Relaxed surfaces of RbCsIn11Ni9 (P-3m1)

Miller indices refer to the conventional cell with roughly a = 5.2 Å, c = 39.3 Å. A slab's termination, or an adsorbate's site, needn't be the most stable one. Unless it was free, the lattice is the bulk crystal's, which may come from another functional.

A (0001) slab (2 Cs, 22 In, 18 Ni and 2 Rb atoms), relaxed in r2SCAN+rVV10:
44
Lattice="5.2039 0 0 -2.602 4.5067 0 0 0 53.1927" pbc="T T F"
Cs 2.602 1.502 8.044
In 0 0 10.501
In 0 3.004 10.502
In 2.602 1.502 12.646
Ni 0 1.502 12.691
Ni -1.301 3.756 12.691
Ni 1.301 3.756 12.691
In 0 0 14.834
In 0 3.004 14.833
Ni 0 1.503 16.989
In 2.602 1.502 16.989
Ni -1.301 3.755 16.989
Ni 1.301 3.755 16.989
In 0 0 19.143
In 0 3.004 19.145
Ni 0 1.501 21.287
In 2.602 1.502 21.324
Ni -1.302 3.756 21.287
Ni 1.302 3.756 21.287
In 0 0 23.479
In 0 3.004 23.472
Rb 2.602 1.502 25.574
Rb 0 3.004 27.619
In 0 0 29.714
In 2.602 1.502 29.72
Ni 1.3 0.751 31.905
Ni 3.904 0.751 31.905
In 0 3.004 31.868
Ni 2.602 3.005 31.905
In 0 0 34.049
In 2.602 1.502 34.048
Ni 1.301 0.751 36.204
Ni 3.903 0.751 36.204
In 0 3.004 36.204
Ni 2.602 3.004 36.204
In 0 0 38.358
In 2.602 1.502 38.359
Ni 1.301 0.751 40.502
Ni 3.903 0.751 40.502
In 0 3.004 40.547
Ni 2.602 3.005 40.502
In 0 0 42.692
In 2.602 1.502 42.69
Cs 0 3.004 45.149

A (01-11) slab (6 Cs, 66 In, 54 Ni and 6 Rb atoms), relaxed in r2SCAN+rVV10:
132
Lattice="5.2039 0 0 -2.602 39.4856 0 0 0 29.6227" pbc="T T F"
Cs -0.001 22.008 7.533
Rb 2.601 1.982 8.22
In 2.602 9.656 8.316
In 0 25.583 8.415
Ni 0 9.738 8.512
Ni 2.602 25.412 8.6
In 2.602 36.016 8.664
In 2.602 5.49 8.891
Ni 0 5.289 9.051
In 0 16.093 9.093
In 2.602 31.897 9.236
In 0 12.087 9.45
In 2.602 27.767 9.525
Ni -1.313 34.09 9.713
Ni 1.313 34.09 9.713
In 0 7.644 9.924
In 0 36.402 9.908
In 2.601 23.321 10.029
Ni 1.291 14.188 10.178
Ni 3.913 14.188 10.178
Ni -1.351 29.873 10.291
Ni 1.351 29.873 10.29
In 2.602 16.501 10.358
In 0 3.319 10.609
Ni 1.283 9.931 10.551
Ni 3.921 9.931 10.551
In 0 32.05 10.561
Ni -1.318 25.648 10.667
Ni 1.317 25.648 10.668
In 2.602 12.136 10.995
Rb 2.602 38.914 11.014
In 0 27.832 11.143
Ni 1.299 5.664 11.151
Ni 3.905 5.664 11.151
Cs 0 19.275 11.223
In 2.602 7.898 11.567
In -0.001 23.569 11.571
Ni 0 34.406 11.784
In 2.602 34.493 11.881
In 2.602 3.561 12.117
Ni 2.602 14.517 12.235
In 0 14.629 12.331
Ni 0 30.16 12.392
In 2.602 30.161 12.485
Ni 2.602 10.239 12.769
In 0 10.251 12.767
In 2.602 25.848 12.901
Ni 0 25.879 12.907
In 0 36.818 12.912
In 2.602 16.958 13.35
Cs 2.601 21.49 13.289
In 0 5.917 13.36
Ni 2.602 5.959 13.353
In 0 32.515 13.59
Rb 0 1.717 13.935
In 2.602 12.603 13.993
Ni -1.282 34.759 14.048
Ni 1.282 34.758 14.048
In 0 28.2 14.151
In 2.602 8.3 14.546
Ni 1.334 14.868 14.492
Ni 3.87 14.869 14.492
In 2.602 37.032 14.462
Ni -1.283 30.47 14.645
Ni 1.283 30.47 14.644
In 0 23.896 14.706
In 0 17.133 14.917
Ni 1.283 10.558 14.978
Ni 3.921 10.558 14.978
Ni -1.334 26.16 15.131
Ni 1.334 26.16 15.131
In 2.602 32.729 15.077
In 2.602 3.997 15.161
In 0 12.829 15.472
Ni 1.282 6.27 15.575
Ni 3.922 6.27 15.575
In 2.602 28.426 15.63
Rb 0 39.312 15.688
In 0 8.514 16.032
Cs 2.603 19.539 16.334
In 2.602 24.071 16.273
In 0 35.112 16.262
Ni 2.602 35.07 16.27
In 0 4.211 16.711
Ni 0 15.15 16.715
In 2.602 15.181 16.722
In 0 30.777 16.856
Ni 2.602 30.79 16.853
In 2.602 10.867 17.138
Ni 0 10.869 17.231
In 0 26.399 17.291
Ni 2.602 26.512 17.387
In 2.602 37.468 17.506
In 2.602 6.536 17.742
Ni 0 6.623 17.839
In 0.001 17.46 18.052
In 2.602 33.131 18.056
Cs 0 21.754 18.4
In 0 13.197 18.48
Ni -1.299 35.365 18.472
Ni 1.299 35.365 18.472
Rb 2.602 2.115 18.608
In 2.602 28.892 18.627
Ni 1.318 15.381 18.955
Ni 3.887 15.381 18.955
In 0 37.709 19.014
In 0 8.979 19.062
Ni -1.283 31.098 19.072
Ni 1.283 31.098 19.072
Ni 1.351 11.156 19.332
Ni 3.853 11.156 19.332
In 2.602 24.528 19.264
Ni -1.291 26.841 19.445
Ni 1.291 26.841 19.445
In 2.603 17.707 19.594
In 0 4.627 19.714
In 0 33.385 19.699
Ni 1.313 6.939 19.91
Ni 3.89 6.939 19.91
In 2.602 13.262 20.098
In 0 28.941 20.173
In 2.602 9.132 20.386
In 0 24.935 20.53
Ni 0 35.74 20.572
In 2.602 35.539 20.732
In 2.602 5.013 20.958
Ni 2.602 15.617 21.023
Ni 0 31.29 21.11
In 0 15.446 21.207
In 2.602 31.373 21.307
Rb 2.603 39.047 21.403
Cs 0.001 19.021 22.089

A (01-11) slab (10 Cs, 110 In, 90 Ni and 10 Rb atoms), relaxed in r2SCAN+rVV10:
220
Lattice="5.2039 0 0 -2.602 39.4856 0 0 0 38.5773" pbc="T T F"
Cs -0.002 22.024 7.454
Rb 2.601 1.967 8.243
In 0 25.606 8.291
In 2.602 9.624 8.45
Ni 2.602 25.427 8.479
Ni 0 9.711 8.633
In 2.602 36.064 8.625
In 2.602 5.475 8.973
Ni 0 5.286 9.117
In 2.602 31.935 9.15
In -0.001 16.028 9.188
In 2.602 27.789 9.406
In 0 12.048 9.585
Ni -1.316 34.121 9.65
Ni 1.317 34.121 9.65
In 2.601 23.344 9.928
In 0 36.424 9.86
In 0 7.622 10.038
Ni -1.356 29.901 10.179
Ni 1.355 29.901 10.179
Ni 1.29 14.142 10.3
Ni 3.913 14.142 10.301
In 2.601 16.441 10.434
Ni -1.317 25.669 10.542
Ni 1.316 25.669 10.542
In 0 32.074 10.471
In -0.001 3.301 10.641
Ni 1.276 9.905 10.683
Ni 3.927 9.905 10.684
In 0 27.859 11.002
Rb 2.602 38.908 10.997
In 2.601 12.098 11.13
Ni 1.296 5.641 11.233
Ni 3.907 5.641 11.233
Cs 0 19.188 11.246
In -0.001 23.567 11.412
In 2.601 7.876 11.671
Ni 0 34.411 11.725
In 2.602 34.487 11.828
In 2.601 3.527 12.145
Ni 0 30.167 12.277
Ni 2.602 14.467 12.354
In 2.602 30.167 12.385
In 0 14.575 12.458
Ni 0 25.912 12.749
In 2.602 25.879 12.788
In 0 10.218 12.918
Ni 2.602 10.204 12.903
In 0 36.801 12.872
Cs 2.6 21.416 13.148
Ni 2.602 5.936 13.421
In 2.601 16.899 13.431
In 0 5.896 13.454
In 0 32.493 13.508
Rb 0 1.643 13.926
In 0 28.208 14.022
Ni -1.276 34.722 13.998
Ni 1.276 34.721 13.998
In 2.602 12.558 14.131
In 2.602 36.979 14.4
In -0.001 23.906 14.454
Ni -1.283 30.447 14.548
Ni 1.283 30.447 14.548
Ni 1.338 14.816 14.617
Ni 3.866 14.817 14.617
In 2.602 8.261 14.66
In 0 17.07 14.984
Ni -1.296 26.171 15.011
Ni 1.295 26.171 15.01
In 2.602 32.685 15.006
Ni 1.299 10.513 15.13
Ni 3.904 10.513 15.13
In 2.602 3.947 15.151
In 2.602 28.39 15.523
In 0 12.774 15.602
Ni 1.307 6.224 15.664
Ni 3.897 6.224 15.664
Rb 0 39.227 15.656
In 2.601 24.083 15.969
In 0 8.454 16.137
In 0 35.041 16.231
Ni 2.602 35.004 16.215
Cs 2.602 19.461 16.295
In 0 4.149 16.666
Ni 0 15.102 16.828
In 0 30.718 16.781
Ni 2.602 30.716 16.764
In 2.602 15.149 16.857
Ni 2.602 26.432 17.246
In 0 26.379 17.26
Ni 0 10.801 17.353
In 2.602 10.798 17.357
In 2.602 37.358 17.424
Cs -0.001 21.984 17.692
Ni 0 6.513 17.894
In 2.602 6.469 17.9
In 2.602 33.046 17.982
In 0 17.435 18.065
Rb 2.602 2.232 18.401
In 2.602 28.744 18.506
Ni -1.302 35.269 18.454
Ni 1.303 35.269 18.454
In 0 13.139 18.581
In 0 37.537 18.924
In 2.602 24.437 18.983
Ni -1.302 30.984 18.997
Ni 1.302 30.984 18.997
In 0 8.833 19.113
Ni 1.3 15.359 19.087
Ni 3.904 15.359 19.087
Ni -1.3 26.698 19.49
Ni 1.3 26.699 19.491
In 0 33.224 19.464
Ni 1.302 11.074 19.581
Ni 3.901 11.074 19.581
In 2.602 17.62 19.594
In 0 4.521 19.653
In 0 28.918 19.996
Ni 1.302 6.788 20.123
Ni 3.901 6.788 20.123
In 2.602 13.313 20.071
Rb 0 0.34 20.177
In 0 24.623 20.512
In 2.602 9.011 20.595
Ni 0 35.545 20.683
In 2.602 35.589 20.678
Cs 0.001 20.073 20.886
In 2.602 4.699 21.154
Ni 0 31.256 21.225
In 2.602 31.26 21.22
Ni 2.602 15.626 21.331
In 0 15.678 21.318
In 2.602 26.908 21.721
Ni 0 26.955 21.75
In 0 11.339 21.796
Ni 2.602 11.341 21.814
In 0 37.908 21.912
In 0 7.016 22.346
Cs 2.602 22.596 22.282
Ni 2.602 7.053 22.362
In 0 33.603 22.44
In 2.603 17.974 22.608
Rb 0 2.83 22.921
Ni -1.307 35.833 22.913
Ni 1.307 35.833 22.913
In 0 29.284 22.975
In 2.602 13.668 23.054
Ni -1.299 31.545 23.447
Ni 1.3 31.544 23.447
In 2.602 38.111 23.426
In 2.602 9.373 23.571
Ni 1.296 15.886 23.567
Ni 3.909 15.886 23.567
In 0 24.987 23.593
In 2.602 33.796 23.917
Ni 1.283 11.61 24.029
Ni 3.921 11.61 24.029
Ni -1.338 27.241 23.96
Ni 1.338 27.241 23.96
In 0.001 18.152 24.124
In 2.602 5.078 24.177
In 2.602 29.5 24.446
Ni 1.276 7.336 24.579
Ni 3.928 7.336 24.58
In 0 13.85 24.555
Rb 2.602 0.929 24.652
In 0 9.565 25.07
In 2.603 25.158 25.146
In 0 36.162 25.123
Ni 2.602 36.122 25.156
Cs 2.604 20.641 25.43
In 0 5.256 25.705
In 0 31.839 25.659
Ni 2.602 31.853 25.675
Ni 0 16.145 25.828
In 2.602 16.179 25.79
In 0 27.482 26.119
In 2.602 11.89 26.193
Ni 2.602 27.59 26.223
Ni 0 11.891 26.3
In 2.603 38.531 26.433
In 2.602 7.57 26.749
Ni 0 7.647 26.852
In 2.602 34.182 26.907
In 0.001 18.491 27.165
Cs 0 22.87 27.332
Ni -1.296 36.416 27.344
Ni 1.297 36.416 27.344
In 2.603 29.959 27.447
Rb 2.602 3.149 27.58
In 0 14.198 27.575
Ni -1.276 32.152 27.894
Ni 1.277 32.152 27.894
In 0.001 38.756 27.937
Ni 1.317 16.389 28.036
Ni 3.888 16.389 28.035
In 0 9.983 28.106
In 2.602 25.617 28.143
Ni -1.29 27.916 28.277
Ni 1.291 27.916 28.277
Ni 1.356 12.157 28.398
Ni 3.849 12.157 28.398
In 0 34.435 28.54
In 2.603 18.713 28.649
In 0 5.634 28.717
Ni 1.316 7.936 28.927
Ni 3.887 7.936 28.927
In 0 30.009 28.992
In 2.602 14.269 29.171
In 2.602 10.123 29.428
In 0.001 26.029 29.389
Ni 0 36.771 29.46
In 2.602 36.582 29.604
Ni 0 32.346 29.944
In 2.602 5.994 29.952
Ni 2.602 16.631 30.099
In 2.602 32.434 30.127
Rb 0.001 0.605 30.335
In 0 16.451 30.287
Cs 0.002 20.034 31.123

A (0001) slab (2 Cs, 22 In, 18 Ni and 2 Rb atoms), relaxed in r2SCAN+rVV10:
44
Lattice="5.2039 0 0 -2.602 4.5067 0 0 0 53.5635" pbc="T T F"
Rb 0 3.004 8.056
In 0 0 10.28
In 2.602 1.502 10.279
In 0 3.004 12.43
Ni 1.301 0.751 12.468
Ni 3.902 0.751 12.468
Ni 2.602 3.004 12.468
In 0 0 14.611
In 2.602 1.502 14.612
Ni 1.301 0.751 16.765
Ni 3.903 0.751 16.765
In 0 3.004 16.767
Ni 2.602 3.005 16.765
In 0 0 18.921
In 2.602 1.502 18.92
Ni 1.302 0.752 21.063
Ni 3.902 0.752 21.063
In 0 3.004 21.112
Ni 2.602 3.004 21.063
In 0 0 23.247
In 2.602 1.502 23.251
Cs 0 3.004 25.568
Cs 2.602 1.502 27.995
In 0 0 30.317
In 0 3.004 30.312
Ni 0 1.503 32.5
In 2.602 1.502 32.452
Ni -1.3 3.755 32.5
Ni 1.3 3.755 32.5
In 0 0 34.642
In 0 3.004 34.643
Ni 0 1.502 36.798
In 2.602 1.502 36.797
Ni -1.301 3.756 36.798
Ni 1.301 3.756 36.798
In 0 0 38.953
In 0 3.004 38.952
Ni 0 1.503 41.095
In 2.602 1.502 41.134
Ni -1.3 3.755 41.095
Ni 1.3 3.755 41.095
In 0 0 43.283
In 0 3.004 43.285
Rb 2.602 1.502 45.508

A (10-12) slab (10 Cs, 110 In, 90 Ni and 10 Rb atoms), relaxed in r2SCAN+rVV10:
220
Lattice="5.2039 0 0 0 40.2498 0 0 0 39.8946" pbc="T T F"
In 2.602 9.238 8.144
In 0 2.687 8.319
Ni 0 9.128 8.319
Cs 2.602 16.843 8.57
In 0 6.696 9.006
In 2.602 13.236 9.106
Ni 0 13.463 9.281
In 2.602 2.208 9.454
Ni 1.299 4.538 9.488
Ni 3.905 4.538 9.488
In 0 22.861 9.928
Rb 2.602 36.26 9.927
In 0 11.046 9.952
Ni 1.277 8.721 10.336
Ni 3.927 8.721 10.336
In 2.602 6.498 10.531
Rb 0 39.847 10.481
In 2.602 33.01 10.844
In 0 15.292 10.996
In 0 26.867 10.97
Ni 0 33.336 11.013
In 2.602 22.339 11.12
Ni 1.283 24.639 11.21
Ni 3.92 24.639 11.21
Ni 1.293 12.903 11.348
Ni 3.911 12.903 11.348
Ni 2.602 4.039 11.512
In 2.602 10.637 11.542
In 0 3.954 11.603
In 0 30.912 11.689
Cs 0 19.5 11.772
Ni 1.251 28.749 12.242
Ni 3.953 28.749 12.242
In 2.602 26.56 12.278
In 2.602 1.548 12.384
In 0 8.185 12.528
Ni 2.602 8.199 12.508
In 2.602 14.901 12.465
In 0 35.35 12.558
Ni 1.266 32.906 13.072
Ni 3.937 32.906 13.072
Ni 2.602 24.092 13.231
In 0 23.985 13.322
In 2.602 30.682 13.311
In 2.602 5.748 13.477
In 0 12.426 13.541
Ni 2.602 12.381 13.494
Ni 1.328 3.474 13.726
Ni 3.876 3.474 13.726
In 0 1.185 13.877
In 2.602 21.574 14.051
In 2.602 34.872 14.123
Ni 2.602 28.238 14.293
In 0 28.224 14.397
Rb 2.602 38.779 14.396
In 2.602 9.941 14.472
Cs 0 16.764 14.473
Ni 1.3 7.661 14.698
Ni 3.904 7.661 14.698
In 0 5.373 14.935
In 2.602 25.78 15.237
In 0 32.434 15.284
Ni 2.602 32.417 15.253
In 2.602 14.164 15.429
Ni 1.331 23.499 15.446
Ni 3.873 23.499 15.446
In 0 21.216 15.555
Ni 1.308 11.847 15.704
Ni 3.896 11.847 15.704
In 2.602 2.848 15.89
Ni 0 2.918 15.885
In 0 9.583 15.932
Rb 0 36.579 16.059
In 2.602 29.979 16.255
Cs 2.602 18.665 16.511
Ni 1.316 27.688 16.51
Ni 3.888 27.688 16.51
In 0 25.402 16.688
In 0 0.392 16.75
Ni 0 7.117 16.879
In 2.602 7.118 16.877
In 0 13.788 16.928
In 2.602 34.212 17.173
Ni 1.304 31.895 17.462
Ni 3.9 31.895 17.462
Ni 0 22.949 17.611
In 2.602 22.898 17.627
In 0 29.626 17.716
In 0 4.644 17.841
Ni 0 11.305 17.895
In 2.602 11.358 17.906
Ni 1.289 2.353 18.059
Ni 3.915 2.353 18.059
In 2.602 0.041 18.205
In 0 20.48 18.541
In 2.602 27.142 18.684
Ni 0 27.151 18.667
In 0 33.841 18.686
In 0 8.855 18.846
Cs 2.602 15.659 18.913
Ni 1.308 6.573 19.052
Ni 3.896 6.573 19.052
In 2.602 4.274 19.27
Rb 0 37.91 19.303
In 0 24.68 19.594
Ni 0 31.372 19.667
In 2.602 31.413 19.66
Ni 1.301 22.418 19.814
Ni 3.903 22.418 19.814
In 0 13.073 19.87
In 2.602 20.112 20.025
Ni 1.301 10.767 20.081
Ni 3.903 10.767 20.081
In 0 1.772 20.234
Ni 2.602 1.813 20.228
In 2.602 8.505 20.301
In 0 28.911 20.625
Rb 2.602 35.525 20.591
Ni 1.294 26.612 20.843
Ni 3.91 26.612 20.843
Cs 0 17.526 20.982
In 2.602 24.33 21.048
In 0 6.043 21.211
Ni 2.602 6.034 21.227
In 2.602 39.594 21.208
In 2.602 12.705 21.354
In 0 33.144 21.69
Ni 1.313 30.832 21.836
Ni 3.891 30.832 21.836
In 0 21.827 21.988
Ni 2.602 21.88 22
In 2.602 28.541 22.053
In 2.602 3.56 22.178
Ni 2.602 10.236 22.284
In 0 10.287 22.267
Ni 1.298 1.29 22.433
Ni 3.906 1.29 22.433
In 0 39.222 22.722
In 2.602 19.397 22.967
In 0 26.067 23.018
Ni 2.602 26.068 23.016
In 2.602 32.793 23.144
In 2.602 7.783 23.206
Ni 1.286 5.497 23.384
Ni 3.918 5.497 23.384
Cs 0 14.521 23.384
In 0 3.206 23.64
Rb 2.602 36.856 23.836
In 2.602 23.602 23.963
In 0 30.337 24.005
Ni 2.602 30.267 24.009
Ni 1.294 21.338 24.191
Ni 3.91 21.338 24.191
In 2.602 11.969 24.339
Ni 1.271 9.686 24.448
Ni 3.933 9.686 24.448
In 0 19.021 24.466
Ni 0 0.768 24.642
In 2.602 0.751 24.61
In 0 7.405 24.658
In 2.602 27.812 24.96
Ni 1.302 25.524 25.197
Ni 3.902 25.524 25.197
Cs 2.602 16.421 25.422
In 0 23.244 25.422
In 2.602 4.961 25.498
Rb 0 34.656 25.498
Ni 0 4.947 25.602
In 0 11.611 25.844
In 0 38.563 25.771
In 2.602 32 26.018
Ni 1.274 29.711 26.168
Ni 3.93 29.711 26.168
Ni 0 20.804 26.4
In 2.602 20.759 26.354
In 0 27.437 26.418
In 0 2.503 26.584
In 2.602 9.2 26.573
Ni 0 9.093 26.664
Ni 1.335 0.279 26.823
Ni 3.868 0.279 26.823
In 2.602 38.085 27.337
In 0 18.284 27.43
Ni 0 24.987 27.387
In 2.602 25 27.366
In 0 31.637 27.51
In 0 6.625 27.616
Ni 1.351 4.436 27.653
Ni 3.852 4.436 27.653
Cs 2.602 13.685 28.123
In 2.602 2.273 28.206
In 2.602 29.231 28.291
In 0 22.548 28.352
Ni 0 29.146 28.383
Ni 1.309 20.282 28.547
Ni 3.895 20.282 28.547
Ni 1.318 8.546 28.684
Ni 3.885 8.546 28.684
In 0 10.846 28.774
In 2.602 6.318 28.925
In 2.602 17.893 28.899
Ni 2.602 40.099 28.882
In 0 0.175 29.05
In 0 26.687 29.363
Rb 2.602 33.588 29.413
Ni 1.325 24.464 29.559
Ni 3.879 24.464 29.559
In 2.602 22.139 29.942
In 2.602 10.325 29.967
Rb 0 37.175 29.968
Ni 1.303 28.647 30.407
Ni 3.901 28.647 30.407
In 0 30.977 30.44
Ni 2.602 19.722 30.614
In 0 19.949 30.788
In 2.602 26.489 30.888
Cs 0 16.343 31.325
Ni 2.602 24.057 31.576
In 2.602 30.498 31.575
In 0 23.947 31.751

A (01-12) slab (6 Cs, 66 In, 54 Ni and 6 Rb atoms), relaxed in r2SCAN+rVV10 with the first 50 atoms held:
132
Lattice="5.2039 0 0 0 40.2498 0 0 0 30.9319" pbc="T T F"
In 2.602 29.122 12.976
Ni 2.602 35.748 12.995
In 0 35.785 12.986
Ni 2.602 6.52 13.544
In 0 6.483 13.553
In 2.602 13.147 13.564
Ni 1.301 15.403 13.816
Ni 3.903 15.403 13.816
In 2.602 24.9 13.946
In 0 31.559 13.957
Ni 2.602 31.559 13.957
In 2.602 38.222 13.968
In 0 17.703 14.058
Rb 0 2.342 14.505
In 2.602 8.945 14.529
Ni 1.301 11.214 14.778
Ni 3.903 11.214 14.778
In 0 27.32 14.931
Ni 2.602 27.37 14.92
In 2.602 33.995 14.939
In 0 13.483 15.028
Cs 2.602 20.294 15.004
Ni 1.302 36.253 15.19
Ni 3.902 36.253 15.19
In 0 38.552 15.433
In 2.602 4.726 15.499
Ni 1.3 7.025 15.741
Ni 3.904 7.025 15.741
Cs 0 22.984 15.928
In 2.602 29.795 15.904
In 0 9.282 15.993
Ni 0 15.908 16.012
In 2.602 15.957 16.001
Ni 1.301 32.063 16.154
Ni 3.903 32.063 16.154
Rb 2.602 0.686 16.427
In 0 34.333 16.403
In 2.602 25.575 16.874
In 0 5.056 16.964
Ni 0 11.719 16.975
In 2.602 11.719 16.975
In 0 18.377 16.986
Ni 1.301 27.875 17.116
Ni 3.903 27.875 17.116
In 0 30.131 17.368
Ni 0 36.758 17.388
In 2.602 36.795 17.378
Ni 0 7.529 17.937
In 2.602 7.492 17.946
In 0 14.156 17.956
In 2.602 9.709 8.204
Ni 0 9.806 8.383
In 0 16.246 8.437
Rb 2.602 2.001 8.833
In 0 12.235 9.067
In 2.602 5.591 9.15
Ni 0 5.431 9.318
Ni 1.308 14.384 9.574
Ni 3.896 14.384 9.574
In 2.602 16.73 9.604
In 0 37.045 9.708
Cs 2.602 23.27 9.876
In 0 7.853 9.973
Ni 1.273 10.19 10.402
Ni 3.931 10.19 10.402
In 2.602 26.742 10.504
In 2.602 12.412 10.609
Cs 0 19.533 10.618
In 0 32.986 10.634
Ni 0 26.436 10.716
Ni 1.306 35.214 10.898
Ni 3.898 35.214 10.898
In 2.602 37.541 10.959
In 0 3.627 11.056
Ni 1.298 6.007 11.379
Ni 3.906 6.007 11.379
In 0 28.876 11.366
In 2.602 8.267 11.588
Ni 2.602 14.864 11.613
In 0 14.958 11.679
Ni 1.274 31.057 11.842
Ni 3.93 31.057 11.842
Rb 0 40.086 11.85
In 2.602 33.27 11.958
In 0 24.507 12.394
In 2.602 4.005 12.533
In 2.602 17.351 12.542
In 0 10.711 12.598
Ni 2.602 10.7 12.576
Ni 1.294 26.868 12.749
Ni 3.91 26.868 12.749
Ni 1.308 16.409 18.183
Ni 3.896 16.409 18.183
In 2.602 32.567 18.334
In 0 25.926 18.39
Ni 0 32.577 18.356
In 0 39.272 18.399
In 2.602 18.77 18.538
In 0 10.008 18.973
Rb 2.602 3.192 19.082
Ni 1.328 12.221 19.09
Ni 3.876 12.221 19.09
In 2.602 28.319 19.253
Ni 0 28.413 19.319
In 0 35.01 19.344
In 2.602 14.401 19.565
Ni 1.304 37.27 19.553
Ni 3.9 37.27 19.553
In 2.602 39.651 19.876
In 0 5.737 19.973
Ni 1.296 8.063 20.034
Ni 3.908 8.063 20.034
Ni 2.602 16.841 20.215
In 2.602 10.291 20.298
Cs 2.602 23.744 20.314
In 0 30.865 20.323
In 0 16.536 20.428
Ni 1.329 33.088 20.53
Ni 3.875 33.088 20.53
In 2.602 35.424 20.959
Cs 0 20.007 21.056
In 2.602 6.232 21.224
In 0 26.547 21.328
Ni 1.294 28.894 21.358
Ni 3.91 28.894 21.358
Ni 2.602 37.847 21.614
In 0 37.686 21.781
In 2.602 31.042 21.865
Rb 0 1.027 22.099
In 2.602 27.032 22.495
Ni 2.602 33.471 22.549
In 0 33.569 22.728
